Relaxed crystal structures

Sc7Se8 (Fm-3m), relaxed in r2SCAN:
{"group": "Fm-3m", "cell": {"a": 10.875}, "sites": [["Sc", "4b", 0.5, 0.5, 0.5], ["Sc", "24d", 0, 0.25, 0.25], ["Se", "8c", 0.25, 0.25, 0.25], ["Se", "24e", 0.2485, 0, 0]]}

CaSc2Se3 (P-3m1), relaxed in r2SCAN:
{"group": "P-3m1", "cell": {"a": 3.966, "c": 9.694}, "sites": [["Ca", "1a", 0, 0, 0], ["Sc", "2d", "1/3", "2/3", 0.6483], ["Se", "2d", "1/3", "2/3", 0.1839], ["Se", "1b", 0, 0, 0.5]]}

YSc6Se8 (Fm-3m), relaxed in r2SCAN:
{"group": "Fm-3m", "cell": {"a": 10.938}, "sites": [["Y", "4b", 0.5, 0.5, 0.5], ["Sc", "24d", 0, 0.25, 0.25], ["Se", "8c", 0.25, 0.25, 0.25], ["Se", "24e", 0.241, 0, 0]]}

Sc5Se4S2 (C2/m), relaxed in r2SCAN:
{"group": "C2/m", "cell": {"a": 6.592, "b": 11.312, "c": 6.596, "beta": 110.69}, "sites": [["Sc", "4g", 0, 0.1554, 0], ["Sc", "2c", 0, 0, 0.5], ["Sc", "4h", 0, 0.3425, 0.5], ["S", "4i", 0.2439, 0, 0.2564], ["Se", "8j", 0.2451, 0.333, 0.2459]]}

Y3Sc4Se8 (R-3m), relaxed in r2SCAN:
{"group": "R-3m", "cell": {"a": 7.864, "c": 19.473}, "sites": [["Y", "9e", 0.5, 0, 0], ["Sc", "3b", 0, 0, 0.5], ["Sc", "9d", 0.5, 0, 0.5], ["Se", "6c", 0, 0, 0.245], ["Se", "18h", 0.5019, 0.4981, 0.2459]]}

LuSc6Se8 (Fm-3m), relaxed in r2SCAN:
{"group": "Fm-3m", "cell": {"a": 10.914}, "sites": [["Lu", "4b", 0.5, 0.5, 0.5], ["Sc", "24d", 0, 0.25, 0.25], ["Se", "8c", 0.25, 0.25, 0.25], ["Se", "24e", 0.2447, 0, 0]]}

YSc6Se8 (Fm-3m), relaxed in PBEsol:
{"group": "Fm-3m", "cell": {"a": 10.787}, "sites": [["Y", "4b", 0.5, 0.5, 0.5], ["Sc", "24d", 0, 0.25, 0.25], ["Se", "8c", 0.25, 0.25, 0.25], ["Se", "24e", 0.2382, 0, 0]]}

YSc6Se8 (Immm), relaxed in r2SCAN:
{"group": "Immm", "cell": {"a": 7.733, "b": 7.801, "c": 10.97}, "sites": [["Y", "2b", 0, 0.5, 0.5], ["Sc", "2c", 0.5, 0.5, 0], ["Sc", "2d", 0.5, 0, 0.5], ["Sc", "8k", 0.25, 0.25, 0.25], ["Se", "4j", 0.5, 0, 0.2552], ["Se", "4i", 0, 0, 0.2496], ["Se", "8n", 0.2445, 0.2549, 0]]}

YSc6Se8 (P63mc), relaxed in r2SCAN:
{"group": "P6_3mc", "cell": {"a": 7.744, "c": 12.808}, "sites": [["Y", "2b", "1/3", "2/3", 0.128], ["Sc", "6c", 0.8376, 0.1624, 0.1167], ["Sc", "6c", 0.834, 0.166, 0.3821], ["Se", "2a", 0, 0, -0.003], ["Se", "6c", 0.5047, 0.4953, 0.9953], ["Se", "6c", 0.1588, 0.8412, 0.2498], ["Se", "2b", "1/3", "2/3", 0.7486]]}

LuSc6Se8 (P63mc), relaxed in r2SCAN:
{"group": "P6_3mc", "cell": {"a": 7.713, "c": 12.789}, "sites": [["Lu", "2b", "1/3", "2/3", 0.128], ["Sc", "6c", 0.8382, 0.1618, 0.1169], ["Sc", "6c", 0.8337, 0.1663, 0.3819], ["Se", "2a", 0, 0, -0.0037], ["Se", "6c", 0.5024, 0.4976, 0.9978], ["Se", "6c", 0.1614, 0.8386, 0.2492], ["Se", "2b", "1/3", "2/3", 0.7486]]}
